Relaxed structures from a DFT study of these cases:
- the reaction Hf(NMe2)4 → HfC8H24N4(H)* (in which the surface's O-H bond parts, with what it took from the surface in brackets; Hf(NMe2)4 = tetrakis(dimethylamido)hafnium) at a full inhibitor layer of aniline (bound by aniline + OH* → C6H6N* + H2O; 4.2 per nm²), less one molecule per cell, on amorphous HfO2 with 6.7 OH per nm²
- tetrakis(dimethylamido)hafnium adsorbed on a full inhibitor layer of aniline (bound by aniline + OH* → C6H6N* + H2O; 4.2 per nm²), less one molecule per cell, on amorphous HfO2 with 6.7 OH per nm²
- the reaction O-H* + Hf(NMe2)4 → O-Hf(NMe2)3* + HNMe2 (Hf(NMe2)4 = tetrakis(dimethylamido)hafnium) at a full inhibitor layer of aniline (bound by aniline + OH* → C6H6N* + H2O; 4.2 per nm²) on amorphous HfO2 with 6.7 OH per nm²
- the reaction O-H* + Hf(NMe2)4 → O-Hf(NMe2)3* + HNMe2 (Hf(NMe2)4 = tetrakis(dimethylamido)hafnium) at a full inhibitor layer of aniline (bound by aniline + OH* → C6H6N* + H2O; 4.2 per nm²), less one molecule per cell, on amorphous HfO2 with 6.7 OH per nm²
- the reaction [C6H5N]H* + Hf(NMe2)4 → [C6H5N]Hf(NMe2)3* + HNMe2 (Hf(NMe2)4 = tetrakis(dimethylamido)hafnium) at a full inhibitor layer of aniline (bound by aniline + OH* → C6H6N* + H2O; 4.2 per nm²), less one molecule per cell, on amorphous HfO2 with 6.7 OH per nm²
- the reaction [C6H5N]H* + Hf(NMe2)4 → [C6H5N]Hf(NMe2)3* + HNMe2 (Hf(NMe2)4 = tetrakis(dimethylamido)hafnium) at a full inhibitor layer of aniline (bound by aniline + OH* → C6H6N* + H2O; 4.2 per nm²) on amorphous HfO2 with 6.7 OH per nm²
- the reaction Hf(NMe2)4 → HfC8H24N4(H)* (in which the surface's O-H bond parts, with what it took from the surface in brackets; Hf(NMe2)4 = tetrakis(dimethylamido)hafnium) at a full inhibitor layer of aniline (bound by aniline + OH* → C6H6N* + H2O; 4.2 per nm²) on amorphous HfO2 with 6.7 OH per nm²
- tetrakis(dimethylamido)hafnium adsorbed on a full inhibitor layer of aniline (bound by aniline + OH* → C6H6N* + H2O; 4.2 per nm²) on amorphous HfO2 with 6.7 OH per nm²

They can include metastable forms and reference structures, such as a clean host or a free molecule. Learned potentials proposed many of the starting structures, and made any amorphous part.

A slab (C32H58Hf29N8O59), relaxed in r2SCAN+rVV10 with the first 49 atoms held:
186
Lattice="11.0452 0 0 -0.3012 10.8186 0 0 0 35" pbc="T T F"
H 3.936 6.808 6
O 4.147 7.473 6.655
H 0.503 1.544 7.021
H 2.618 3.776 7.005
O 1.034 0.885 7.479
O 1.971 3.436 7.627
H 6.892 8.544 7.691
O 1.544 9.102 7.869
O 9.528 8.735 8.066
Hf 3.057 7.979 8.209
H 4.377 10.627 8.22
O 2.018 6.307 8.3
O 4.565 9.685 8.311
O 6.901 8.257 8.61
Hf -0.088 9.996 8.559
O 10.165 4.413 8.75
Hf 2.333 1.742 8.914
O 4.261 1.958 8.916
Hf 1.026 4.792 8.981
H 6.879 6.044 8.958
O 9.872 0.572 9.287
O 6.962 5.309 9.578
O 7.571 2.533 9.751
Hf 8.725 8.243 9.782
O 1.72 0.124 9.932
Hf 5.617 9.168 10.042
O 1.548 3.061 10.13
Hf 8.717 4.309 10.109
O 3.958 7.954 10.117
Hf 5.618 2.347 10.356
O 9.403 6.454 10.389
O 10.53 9.066 10.431
O 5.564 0.263 10.567
Hf 8.797 1.012 10.78
O 7.66 9.826 10.836
O 0.983 5.385 10.872
O 5.046 4.194 10.951
O 6.887 7.56 10.973
O 9.74 2.813 11.216
Hf 6.206 5.764 11.69
O 1.466 8.172 11.661
Hf 0.733 10.249 11.7
Hf -0.152 6.857 11.828
Hf 0.517 3.438 11.92
O 7.726 4.499 11.956
O 4.279 2.079 12.061
O 6.846 1.814 12.203
Hf 3.387 7.977 12.179
O 5.192 9.052 12.168
O 9.967 0.188 12.263
O 1.001 1.495 12.353
O 4.179 6.127 12.352
Hf 5.157 0.296 12.645
O 10.284 5.037 12.593
O 2.789 10.191 12.551
Hf 4.042 3.952 12.816
O 9.399 8.109 12.8
Hf 7.374 8.691 12.76
O 2.069 4.03 13.147
O 6.749 6.888 13.477
O 6.7 10.459 13.511
Hf 7.481 3.155 13.567
O 5.808 4.337 13.61
O 0.438 9.91 13.729
O 0.386 6.871 13.909
Hf 10.78 1.072 13.989
O -0.048 3.157 14.212
O 2.981 8.11 14.244
O 8.853 1.758 14.301
O 4.456 0.036 14.559
Hf 10.243 5.149 14.578
O 3.868 2.819 14.791
O 8.292 4.703 14.825
Hf 10.138 8.618 14.75
Hf 2.228 10.089 14.774
O 6.489 1.908 14.944
O 7.923 8.748 14.888
H 5.722 4.948 14.978
O 1.583 1.225 15.08
Hf 1.874 3.362 15.105
Hf 7.896 0.161 15.174
O 3.183 5.22 15.181
Hf 7.477 6.661 15.388
Hf 1.891 6.831 15.377
O 9.615 10.541 15.371
O 9.492 6.828 15.597
O 0.752 5.04 15.833
Hf 4.844 1.498 15.908
O 5.832 5.385 15.903
O 0.945 8.626 15.87
H 7.587 3.451 16.627
O 6.519 0.17 16.714
N 3.127 10.669 16.857
Hf 4.157 4.91 16.963
O 2.614 3.427 17.123
O 3.056 6.754 17.144
H 3.885 10.013 17.058
H 0.9 0.627 17.259
N 6.93 7.391 17.298
H 9.444 8.245 17.413
H 6.299 10.431 17.511
N 5.173 2.906 17.65
C 7.595 3.276 17.692
H 6.052 7.047 17.675
H 2.147 3.102 17.903
H 9.684 3.685 17.879
H 3.079 7.31 17.93
C 8.759 8.804 18.038
C 2.852 0.262 18.077
C 1.527 0.715 18.138
C 7.415 8.402 18.098
H 4.465 2.627 18.332
C 6.403 2.958 18.349
C 8.774 3.415 18.409
H 10.308 10.041 18.806
H 1.537 5.447 18.933
N 4.687 5.455 18.918
C 9.254 9.8 18.864
C 6.589 9.08 19.024
H 5.486 4.849 19.11
H -0.1 7.25 19.106
H 5.553 8.77 19.127
H 9.74 5.953 19.161
H 4.34 10.775 19.239
C 3.619 0.324 19.252
C 1.024 1.281 19.304
H -0.005 1.625 19.317
H 0.44 4.119 19.28
H 2.632 7.115 19.642
C 6.434 2.762 19.736
C 8.796 3.246 19.79
C 1.053 4.901 19.759
C 10.4 6.575 19.785
C 7.096 10.077 19.85
C 8.433 10.452 19.776
C 4.656 6.384 19.944
C 3.568 7.245 20.175
H 5.513 2.521 20.257
H 9.713 3.4 20.347
H 1.837 4.403 20.337
H 9.126 0.41 20.419
C 3.104 0.876 20.419
C 1.808 1.382 20.45
C 7.619 2.907 20.445
H 9.749 7.194 20.41
N 0.262 5.778 20.588
H 6.434 10.558 20.562
H 6.612 5.832 20.653
C 5.762 6.491 20.812
C 3.621 8.205 21.182
H 3.723 0.909 21.31
H 2.765 8.85 21.33
H 1.411 1.832 21.353
H 7.614 2.762 21.519
H 10.552 8.808 21.71
C 5.797 7.434 21.821
C 4.734 8.316 22.005
H 0.901 9.849 22.011
H 3.24 5.681 22.249
H 3.418 3.929 22.408
H 9.398 4.012 22.492
H 6.675 7.5 22.453
C 0.198 9.148 22.488
Hf 0.446 6.109 22.608
H 7.91 4.912 22.818
H 4.768 9.063 22.789
C 3.105 4.842 22.942
N 0.878 8.035 23.118
C 8.897 4.645 23.229
H 10.655 9.729 23.217
N 1.732 4.756 23.4
N 9.697 5.813 23.524
H 3.807 4.997 23.774
H 2.524 9.198 23.762
H 1.796 2.703 23.901
H 8.721 4.035 24.13
H 8.068 6.977 24.215
C 1.782 8.483 24.152
C 1.533 3.679 24.34
C 9.07 6.646 24.527
H 2.329 7.64 24.582
H 0.49 3.638 24.659
H 9.675 7.533 24.72
H 1.244 8.992 24.967
H 2.157 3.802 25.238
H 8.942 6.105 25.477

A slab (C32H58Hf29N8O59), relaxed in r2SCAN+rVV10 with the first 49 atoms held:
186
Lattice="11.0452 0 0 -0.3012 10.8186 0 0 0 35" pbc="T T F"
H 3.936 6.808 6
O 4.147 7.473 6.655
H 0.503 1.544 7.021
H 2.618 3.776 7.005
O 1.034 0.885 7.479
O 1.971 3.436 7.627
H 6.892 8.544 7.691
O 1.544 9.102 7.869
O 9.528 8.735 8.066
Hf 3.057 7.979 8.209
H 4.377 10.627 8.22
O 2.018 6.307 8.3
O 4.565 9.685 8.311
O 6.901 8.257 8.61
Hf -0.088 9.996 8.559
O 10.165 4.413 8.75
Hf 2.333 1.742 8.914
O 4.261 1.958 8.916
Hf 1.026 4.792 8.981
H 6.879 6.044 8.958
O 9.872 0.572 9.287
O 6.962 5.309 9.578
O 7.571 2.533 9.751
Hf 8.725 8.243 9.782
O 1.72 0.124 9.932
Hf 5.617 9.168 10.042
O 1.548 3.061 10.13
Hf 8.717 4.309 10.109
O 3.958 7.954 10.117
Hf 5.618 2.347 10.356
O 9.403 6.454 10.389
O 10.53 9.066 10.431
O 5.564 0.263 10.567
Hf 8.797 1.012 10.78
O 7.66 9.826 10.836
O 0.983 5.385 10.872
O 5.046 4.194 10.951
O 6.887 7.56 10.973
O 9.74 2.813 11.216
Hf 6.206 5.764 11.69
O 1.466 8.172 11.661
Hf 0.733 10.249 11.7
Hf -0.152 6.857 11.828
Hf 0.517 3.438 11.92
O 7.726 4.499 11.956
O 4.279 2.079 12.061
O 6.846 1.814 12.203
Hf 3.387 7.977 12.179
O 5.192 9.052 12.168
O 9.966 0.187 12.263
O 1.001 1.494 12.352
O 4.178 6.127 12.353
Hf 5.157 0.296 12.645
O 10.283 5.037 12.593
O 2.789 10.191 12.551
Hf 4.042 3.953 12.816
O 9.399 8.108 12.8
Hf 7.374 8.69 12.76
O 2.069 4.029 13.147
O 6.749 6.887 13.477
O 6.701 10.459 13.51
Hf 7.482 3.155 13.567
O 5.808 4.337 13.61
O 0.438 9.91 13.729
O 0.388 6.87 13.909
Hf 10.78 1.072 13.988
O -0.048 3.156 14.211
O 2.982 8.11 14.244
O 8.853 1.757 14.3
O 4.456 0.035 14.559
Hf 10.244 5.149 14.578
O 3.869 2.82 14.795
O 8.293 4.702 14.824
Hf 10.139 8.618 14.752
Hf 2.229 10.088 14.773
O 6.49 1.908 14.944
O 7.924 8.747 14.889
H 5.722 4.948 14.976
O 1.582 1.226 15.077
Hf 1.874 3.36 15.106
Hf 7.897 0.16 15.172
O 3.184 5.221 15.181
Hf 7.478 6.659 15.387
Hf 1.892 6.83 15.377
O 9.616 10.541 15.372
O 9.493 6.827 15.595
O 0.751 5.039 15.834
Hf 4.845 1.496 15.908
O 5.832 5.383 15.902
O 0.945 8.625 15.871
H 7.58 3.46 16.626
O 6.521 0.168 16.714
N 3.124 10.672 16.856
Hf 4.158 4.907 16.962
O 2.613 3.427 17.123
O 3.058 6.752 17.146
H 3.878 10.011 17.059
H 0.896 0.634 17.244
N 6.936 7.383 17.3
H 9.458 8.209 17.433
H 6.303 10.429 17.51
N 5.172 2.9 17.653
C 7.592 3.28 17.691
H 6.056 7.043 17.674
H 2.141 3.11 17.903
H 9.68 3.699 17.874
H 3.082 7.306 17.933
C 2.841 0.258 18.075
C 1.516 0.713 18.128
C 7.425 8.391 18.101
C 8.775 8.778 18.052
H 4.464 2.62 18.335
C 6.403 2.953 18.35
C 8.772 3.422 18.404
H 10.329 10.003 18.828
H 1.557 5.449 18.911
N 4.697 5.452 18.916
C 9.273 9.771 18.878
C 6.599 9.08 19.019
H 5.494 4.843 19.104
H -0.062 7.252 19.135
H 5.56 8.778 19.116
H 9.757 5.976 19.22
H 4.319 10.758 19.248
C 3.598 0.308 19.257
C 1.003 1.263 19.298
H -0.026 1.607 19.306
H 0.456 4.124 19.261
C 6.439 2.751 19.735
C 1.086 4.895 19.738
H 2.653 7.117 19.651
C 8.798 3.247 19.785
C 10.447 6.582 19.827
C 7.109 10.075 19.844
C 8.45 10.437 19.78
C 4.677 6.382 19.942
C 3.593 7.246 20.178
H 5.52 2.502 20.258
H 9.716 3.402 20.34
H 1.878 4.383 20.292
H 9.145 0.394 20.423
C 3.072 0.843 20.426
C 7.625 2.9 20.442
C 1.775 1.347 20.452
H 9.828 7.21 20.476
H 6.446 10.566 20.549
N 0.32 5.766 20.597
H 6.634 5.823 20.641
C 5.789 6.486 20.803
C 3.657 8.209 21.181
H 3.683 0.866 21.323
H 2.804 8.859 21.332
H 1.369 1.782 21.358
H 7.623 2.753 21.516
C 5.833 7.432 21.809
H 10.736 8.86 21.779
C 4.775 8.32 21.997
H 1.088 9.847 22.223
H 3.36 5.703 22.315
H 3.576 3.948 22.355
H 6.715 7.495 22.437
H 9.492 3.942 22.483
Hf 0.537 6.043 22.618
C 0.352 9.123 22.61
H 8.01 4.861 22.785
H 4.819 9.071 22.775
C 3.223 4.813 22.94
C 8.984 4.577 23.214
N 0.986 7.951 23.173
N 1.837 4.665 23.345
H -0.255 9.657 23.358
N 9.793 5.732 23.536
H 1.945 2.589 23.728
H 3.894 4.922 23.806
H 2.658 9.011 23.92
H 8.783 3.96 24.105
C 1.639 3.53 24.214
H 8.161 6.904 24.206
C 1.889 8.296 24.249
H 0.588 3.44 24.494
C 9.154 6.561 24.536
H 2.404 7.407 24.623
H 9.764 7.44 24.751
H 2.229 3.617 25.139
H 1.356 8.759 25.094
H 9.002 6.011 25.478

A slab (C32H58Hf29N8O59), relaxed in r2SCAN+rVV10 with the first 49 atoms held:
186
Lattice="11.0452 0 0 -0.3012 10.8186 0 0 0 35" pbc="T T F"
H 3.936 6.808 6
O 4.147 7.473 6.655
H 0.503 1.544 7.021
H 2.618 3.776 7.005
O 1.034 0.885 7.479
O 1.971 3.436 7.627
H 6.892 8.544 7.691
O 1.544 9.102 7.869
O 9.528 8.735 8.066
Hf 3.057 7.979 8.209
H 4.377 10.627 8.22
O 2.018 6.307 8.3
O 4.565 9.685 8.311
O 6.901 8.257 8.61
Hf -0.088 9.996 8.559
O 10.165 4.413 8.75
Hf 2.333 1.742 8.914
O 4.261 1.958 8.916
Hf 1.026 4.792 8.981
H 6.879 6.044 8.958
O 9.872 0.572 9.287
O 6.962 5.309 9.578
O 7.571 2.533 9.751
Hf 8.725 8.243 9.782
O 1.72 0.124 9.932
Hf 5.617 9.168 10.042
O 1.548 3.061 10.13
Hf 8.717 4.309 10.109
O 3.958 7.954 10.117
Hf 5.618 2.347 10.356
O 9.403 6.454 10.389
O 10.53 9.066 10.431
O 5.564 0.263 10.567
Hf 8.797 1.012 10.78
O 7.66 9.826 10.836
O 0.983 5.385 10.872
O 5.046 4.194 10.951
O 6.887 7.56 10.973
O 9.74 2.813 11.216
Hf 6.206 5.764 11.69
O 1.466 8.172 11.661
Hf 0.733 10.249 11.7
Hf -0.152 6.857 11.828
Hf 0.517 3.438 11.92
O 7.726 4.499 11.956
O 4.279 2.079 12.061
O 6.846 1.814 12.203
Hf 3.387 7.977 12.179
O 5.192 9.052 12.168
O 9.967 0.188 12.263
O 1.002 1.496 12.354
O 4.179 6.126 12.353
Hf 5.156 0.296 12.645
O 10.283 5.037 12.592
O 2.788 10.191 12.552
Hf 4.042 3.952 12.815
O 9.397 8.11 12.799
Hf 7.373 8.689 12.76
O 2.068 4.034 13.149
O 6.748 6.886 13.476
O 6.701 10.458 13.511
Hf 7.48 3.155 13.567
O 5.806 4.334 13.612
O 0.437 9.91 13.729
O 0.386 6.871 13.909
Hf 10.779 1.073 13.989
O -0.05 3.156 14.213
O 2.982 8.109 14.244
O 8.852 1.757 14.302
O 4.456 0.033 14.56
Hf 10.242 5.149 14.577
Hf 10.137 8.617 14.75
O 3.866 2.817 14.79
O 8.291 4.702 14.826
Hf 2.227 10.086 14.773
O 6.488 1.906 14.945
O 7.922 8.744 14.889
H 5.716 4.948 14.983
O 1.58 1.227 15.08
Hf 1.873 3.36 15.104
Hf 7.896 0.159 15.175
O 3.185 5.221 15.187
Hf 7.477 6.658 15.387
Hf 1.89 6.829 15.377
O 9.615 10.539 15.371
O 9.492 6.827 15.596
O 0.751 5.04 15.83
Hf 4.844 1.497 15.905
O 5.828 5.384 15.907
O 0.944 8.625 15.869
H 7.566 3.475 16.635
O 6.519 0.166 16.716
N 3.123 10.669 16.857
Hf 4.151 4.908 16.969
O 2.602 3.437 17.125
H 3.879 10.01 17.055
O 3.045 6.75 17.153
H 0.91 0.675 17.252
N 6.941 7.383 17.303
H 9.454 8.239 17.417
H 6.304 10.434 17.517
N 5.159 2.896 17.655
C 7.577 3.289 17.699
H 6.06 7.042 17.675
H 2.163 3.054 17.895
H 9.66 3.725 17.888
H 3.061 7.303 17.939
C 8.769 8.798 18.043
C 2.847 0.254 18.079
C 1.53 0.733 18.138
C 7.424 8.394 18.102
H 4.453 2.615 18.338
C 6.39 2.95 18.354
C 8.755 3.436 18.415
H 10.313 10.044 18.806
N 4.697 5.453 18.92
C 9.261 9.797 18.866
H 1.559 5.438 18.956
C 6.599 9.069 19.03
H 5.498 4.847 19.099
H -0.061 7.261 19.138
H 5.563 8.756 19.133
H 9.756 5.985 19.187
H 4.319 10.711 19.248
C 3.605 0.279 19.262
C 1.028 1.284 19.312
H 0.006 1.649 19.323
H 0.43 4.129 19.275
C 6.425 2.74 19.738
H 2.654 7.114 19.67
C 8.781 3.252 19.794
C 1.057 4.89 19.77
C 10.429 6.59 19.814
C 8.438 10.448 19.779
C 7.103 10.067 19.856
C 4.677 6.372 19.955
C 3.592 7.233 20.202
H 5.507 2.483 20.258
H 1.825 4.366 20.346
H 9.13 0.409 20.421
C 3.089 0.815 20.435
C 7.609 2.891 20.447
H 9.697 3.411 20.351
H 9.792 7.218 20.446
C 1.803 1.345 20.466
N 0.278 5.771 20.609
H 6.635 5.807 20.645
H 6.441 10.545 20.57
C 5.788 6.466 20.818
C 3.655 8.183 21.218
H 3.701 0.819 21.332
H 1.407 1.784 21.375
H 2.801 8.829 21.377
H 7.607 2.735 21.52
C 5.833 7.4 21.835
H 10.551 8.78 21.852
C 4.774 8.283 22.035
H 0.923 9.804 22.105
H 3.256 5.648 22.265
H 3.433 3.89 22.35
H 9.413 3.993 22.465
H 6.716 7.458 22.461
Hf 0.473 6.06 22.635
C 0.235 9.1 22.603
H 7.932 4.908 22.789
H 4.816 9.022 22.825
C 3.123 4.78 22.924
C 8.909 4.617 23.209
N 0.931 7.97 23.18
N 1.751 4.676 23.383
H 10.732 9.672 23.369
N 9.722 5.765 23.542
H 1.818 2.607 23.815
H 3.828 4.9 23.76
H 2.602 9.101 23.814
H 8.711 3.988 24.092
C 1.865 8.38 24.202
C 1.553 3.568 24.286
H 8.108 6.936 24.256
H 0.509 3.516 24.602
C 9.103 6.578 24.565
H 2.418 7.52 24.589
H 9.723 7.448 24.787
H 1.354 8.866 25.047
H 2.176 3.662 25.189
H 8.96 6.011 25.498

A slab (C32H58Hf29N8O59), relaxed in r2SCAN+rVV10 with the first 49 atoms held:
186
Lattice="11.0452 0 0 -0.3012 10.8186 0 0 0 35" pbc="T T F"
H 3.936 6.808 6
O 4.147 7.473 6.655
H 0.503 1.544 7.021
H 2.618 3.776 7.005
O 1.034 0.885 7.479
O 1.971 3.436 7.627
H 6.892 8.544 7.691
O 1.544 9.102 7.869
O 9.528 8.735 8.066
Hf 3.057 7.979 8.209
H 4.377 10.627 8.22
O 2.018 6.307 8.3
O 4.565 9.685 8.311
O 6.901 8.257 8.61
Hf -0.088 9.996 8.559
O 10.165 4.413 8.75
Hf 2.333 1.742 8.914
O 4.261 1.958 8.916
Hf 1.026 4.792 8.981
H 6.879 6.044 8.958
O 9.872 0.572 9.287
O 6.962 5.309 9.578
O 7.571 2.533 9.751
Hf 8.725 8.243 9.782
O 1.72 0.124 9.932
Hf 5.617 9.168 10.042
O 1.548 3.061 10.13
Hf 8.717 4.309 10.109
O 3.958 7.954 10.117
Hf 5.618 2.347 10.356
O 9.403 6.454 10.389
O 10.53 9.066 10.431
O 5.564 0.263 10.567
Hf 8.797 1.012 10.78
O 7.66 9.826 10.836
O 0.983 5.385 10.872
O 5.046 4.194 10.951
O 6.887 7.56 10.973
O 9.74 2.813 11.216
Hf 6.206 5.764 11.69
O 1.466 8.172 11.661
Hf 0.733 10.249 11.7
Hf -0.152 6.857 11.828
Hf 0.517 3.438 11.92
O 7.726 4.499 11.956
O 4.279 2.079 12.061
O 6.846 1.814 12.203
Hf 3.387 7.977 12.179
O 5.192 9.052 12.168
O 9.978 0.184 12.242
O 1.016 1.506 12.378
O 4.139 6.126 12.369
O 10.293 5.038 12.607
O 2.783 10.176 12.562
Hf 5.181 0.315 12.651
Hf 4.029 3.947 12.765
O 9.386 8.103 12.772
Hf 7.352 8.69 12.773
O 2.058 4.107 13.215
O 6.722 6.892 13.474
Hf 7.426 3.175 13.604
O 5.781 4.378 13.556
O 6.659 10.459 13.551
O 0.421 9.896 13.728
O 0.384 6.889 13.918
Hf 10.71 1.045 13.978
O -0.081 3.12 14.212
O 8.794 1.729 14.285
O 3.006 8.122 14.273
O 4.372 0.262 14.516
Hf 10.306 5.144 14.581
O 3.842 3.053 14.734
Hf 10.084 8.591 14.718
Hf 2.242 10.124 14.727
O 8.339 4.674 14.803
O 7.932 8.743 14.843
O 6.419 1.983 14.995
O 1.528 1.175 15.105
Hf 1.849 3.199 15.093
Hf 7.856 0.158 15.214
H 5.564 4.921 15.272
Hf 7.423 6.573 15.384
O 9.583 10.534 15.352
Hf 1.891 6.961 15.477
O 9.488 6.791 15.581
O 0.978 4.997 15.721
O 0.936 8.639 15.907
Hf 4.741 1.666 15.977
O 5.82 5.386 16.097
H 7.494 3.599 16.594
O 6.439 0.149 16.702
H 4.046 10.009 16.726
O 3.175 6.27 16.775
N 3.227 10.621 16.753
O 2.865 3.024 16.982
H 9.562 8.493 17.129
N 7.051 7.514 17.217
H 9.801 3.592 17.446
H 6.259 10.512 17.55
C 7.7 3.194 17.57
H 6.204 7.149 17.649
H 1.216 0.796 17.663
H 2.418 2.688 17.775
Hf 4.163 4.853 17.798
N 5.318 2.748 17.855
C 8.944 8.892 17.919
C 8.998 3.19 18.063
H 0.895 8.008 18.147
C 7.634 8.414 18.077
C 2.813 10.704 18.092
H 10.062 6.434 18.187
C 6.645 2.709 18.349
C 1.904 0.491 18.446
H 4.719 2.353 18.587
H 6.591 5.309 18.613
H 1.183 5.632 18.671
H 10.58 9.982 18.723
H 4.581 9.755 18.847
C 9.551 9.69 18.876
N 5.691 5.617 18.976
H 2.398 7.537 18.953
C 1.317 7.598 19.07
C 3.649 10.238 19.114
C 10.365 6.211 19.217
C 6.946 8.867 19.224
C 9.274 2.731 19.345
O 3.017 4.715 19.327
N 0.782 6.257 19.369
H 5.949 8.489 19.404
H 10.007 5.221 19.489
C 6.931 2.202 19.617
C 1.568 0.642 19.788
H 10.275 2.799 19.754
H 9.892 6.951 19.864
H 1.088 8.288 19.88
H 0.622 1.101 20.041
C 8.881 10.056 20.034
C 8.226 2.238 20.113
H 6.131 1.794 20.224
C 7.561 9.645 20.191
C 5.862 6.1 20.258
H 3.967 7.123 20.331
C 3.303 10.379 20.447
H 7.824 5.264 20.502
H 4.808 3.631 20.715
C 2.409 0.179 20.793
H 9.377 10.644 20.795
C 4.876 6.886 20.874
C 7.06 5.885 20.96
H 8.412 1.873 21.116
H 7.004 9.909 21.084
Hf 2.035 5.063 21.153
H 3.969 9.998 21.213
H 0.083 7.594 21.47
N 0.389 3.959 21.715
H 2.133 0.283 21.834
H 10.644 1.991 21.812
H 4.606 2.262 21.836
C 4.621 3.362 21.753
H 9.323 4.131 21.809
H 10.191 5.665 21.783
H 1.351 2.142 22.068
C 5.102 7.464 22.115
N 3.372 3.927 22.202
C 10.232 4.643 22.154
C 7.271 6.456 22.203
C 0.393 2.618 22.251
H 5.474 3.725 22.346
N 1.769 6.706 22.399
C 0.695 7.677 22.368
H 1.077 8.71 22.411
H 4.331 8.087 22.547
H 8.208 6.282 22.72
C 6.297 7.257 22.793
H 0.017 7.554 23.228
H 0.214 2.622 23.338
H 10.182 4.688 23.254
C 3.132 3.571 23.586
H 3.112 2.478 23.72
H 3.314 6.185 23.743
C 2.41 6.79 23.702
H 6.468 7.713 23.76
H 2.179 3.969 23.94
H 2.695 7.827 23.94
H 3.924 3.961 24.244
H 1.732 6.464 24.508

A slab (C30H51Hf29N7O59), relaxed in r2SCAN+rVV10 with the first 49 atoms held:
176
Lattice="11.0452 0 0 -0.3012 10.8186 0 0 0 35" pbc="T T F"
H 3.936 6.808 6
O 4.147 7.473 6.655
H 0.503 1.544 7.021
H 2.618 3.776 7.005
O 1.034 0.885 7.479
O 1.971 3.436 7.627
H 6.892 8.544 7.691
O 1.544 9.102 7.869
O 9.528 8.735 8.066
Hf 3.057 7.979 8.209
H 4.377 10.627 8.22
O 2.018 6.307 8.3
O 4.565 9.685 8.311
O 6.901 8.257 8.61
Hf -0.088 9.996 8.559
O 10.165 4.413 8.75
Hf 2.333 1.742 8.914
O 4.261 1.958 8.916
Hf 1.026 4.792 8.981
H 6.879 6.044 8.958
O 9.872 0.572 9.287
O 6.962 5.309 9.578
O 7.571 2.533 9.751
Hf 8.725 8.243 9.782
O 1.72 0.124 9.932
Hf 5.617 9.168 10.042
O 1.548 3.061 10.13
Hf 8.717 4.309 10.109
O 3.958 7.954 10.117
Hf 5.618 2.347 10.356
O 9.403 6.454 10.389
O 10.53 9.066 10.431
O 5.564 0.263 10.567
Hf 8.797 1.012 10.78
O 7.66 9.826 10.836
O 0.983 5.385 10.872
O 5.046 4.194 10.951
O 6.887 7.56 10.973
O 9.74 2.813 11.216
Hf 6.206 5.764 11.69
O 1.466 8.172 11.661
Hf 0.733 10.249 11.7
Hf -0.152 6.857 11.828
Hf 0.517 3.438 11.92
O 7.726 4.499 11.956
O 4.279 2.079 12.061
O 6.846 1.814 12.203
Hf 3.387 7.977 12.179
O 5.192 9.052 12.168
O 9.977 0.18 12.245
O 1.014 1.504 12.375
O 4.141 6.13 12.37
O 10.295 5.04 12.609
O 2.785 10.181 12.567
Hf 5.167 0.312 12.656
Hf 4.032 3.948 12.762
O 9.389 8.104 12.774
Hf 7.358 8.695 12.77
O 2.06 4.108 13.202
O 5.788 4.385 13.548
O 6.724 6.893 13.469
O 6.655 10.461 13.545
Hf 7.431 3.171 13.596
O 0.423 9.892 13.737
O 0.381 6.894 13.924
Hf 10.711 1.04 13.978
O -0.079 3.119 14.205
O 8.796 1.725 14.285
O 2.99 8.128 14.277
O 4.376 0.245 14.538
Hf 10.315 5.143 14.583
O 3.852 3.048 14.711
Hf 10.08 8.593 14.734
Hf 2.242 10.127 14.749
O 8.349 4.658 14.804
O 7.937 8.747 14.837
O 6.419 1.994 14.979
O 1.531 1.176 15.09
Hf 1.857 3.198 15.074
Hf 7.851 0.16 15.205
H 5.58 4.872 15.236
Hf 7.425 6.546 15.36
O 9.583 10.537 15.37
Hf 1.879 6.971 15.486
O 9.479 6.786 15.58
O 0.998 4.996 15.705
O 0.926 8.637 15.938
Hf 4.751 1.671 15.983
O 5.815 5.333 16.072
H 7.61 3.414 16.585
O 6.422 0.186 16.681
O 3.207 6.306 16.758
N 3.166 10.692 16.81
O 2.9 3.032 16.943
H 3.969 10.066 16.904
N 6.977 7.504 17.154
H 9.554 8.243 17.371
H 0.99 0.676 17.452
H 6.072 7.206 17.508
H 6.234 10.505 17.511
C 7.747 3.19 17.631
H 9.844 3.642 17.604
H 2.434 2.75 17.746
Hf 4.199 4.868 17.709
N 5.346 2.78 17.836
C 7.504 8.445 17.999
C 8.865 8.791 18.003
C 2.966 0.133 18.102
C 8.999 3.329 18.216
C 1.665 0.614 18.299
C 6.641 2.825 18.404
H 4.72 2.421 18.564
H 6.583 5.388 18.591
H 1.541 6.891 18.706
N 5.666 5.682 18.922
C 6.68 9.095 18.945
C 9.367 9.708 18.914
H 10.428 9.918 18.902
H 5.64 8.794 18.998
H 4.514 10.471 19.087
C 3.803 0.01 19.222
O 3.008 4.629 19.232
H 1.641 8.576 19.234
H 0.091 7.717 19.315
C 1.175 7.603 19.457
C 1.235 0.973 19.573
C 9.182 3.106 19.575
H 0.222 1.337 19.703
C 6.834 2.573 19.765
C 7.194 9.996 19.864
C 8.548 10.317 19.854
H 10.152 3.269 20.032
C 5.804 6.34 20.122
H 3.836 7.214 20.073
C 8.086 2.72 20.34
H 5.983 2.288 20.376
H 7.86 5.782 20.406
C 3.359 0.348 20.491
H 9.257 0.199 20.571
H 6.532 10.44 20.6
C 2.071 0.837 20.675
C 4.744 7.087 20.655
C 7.025 6.337 20.821
N 1.489 7.138 20.795
Hf 2.228 5.263 20.956
H 10.213 6 21.067
H 4.025 0.225 21.338
H 8.202 2.541 21.404
H 4.952 4.042 21.482
H 1.716 1.087 21.664
N 0.468 4.456 21.685
H 9.396 4.591 21.749
H -0.028 8.257 21.747
H 1.56 9.035 21.72
C 10.288 5.223 21.829
C 1.055 8.063 21.813
C 4.885 7.772 21.856
C 7.165 7.044 22
H 10.792 2.519 22.204
H 4.039 8.332 22.242
C 4.67 4.243 22.518
H 8.123 7.041 22.509
C 6.093 7.756 22.542
C 0.429 3.307 22.566
N 3.338 4.804 22.585
H 1.423 2.875 22.68
H 10.238 5.711 22.818
H 1.265 7.666 22.81
H 5.422 4.929 22.931
H 4.734 3.296 23.079
H 6.207 8.299 23.471
H 0.077 3.59 23.571
C 2.952 5.126 23.939
H 1.926 5.506 23.969
H 3.611 5.891 24.378
H 2.995 4.242 24.594
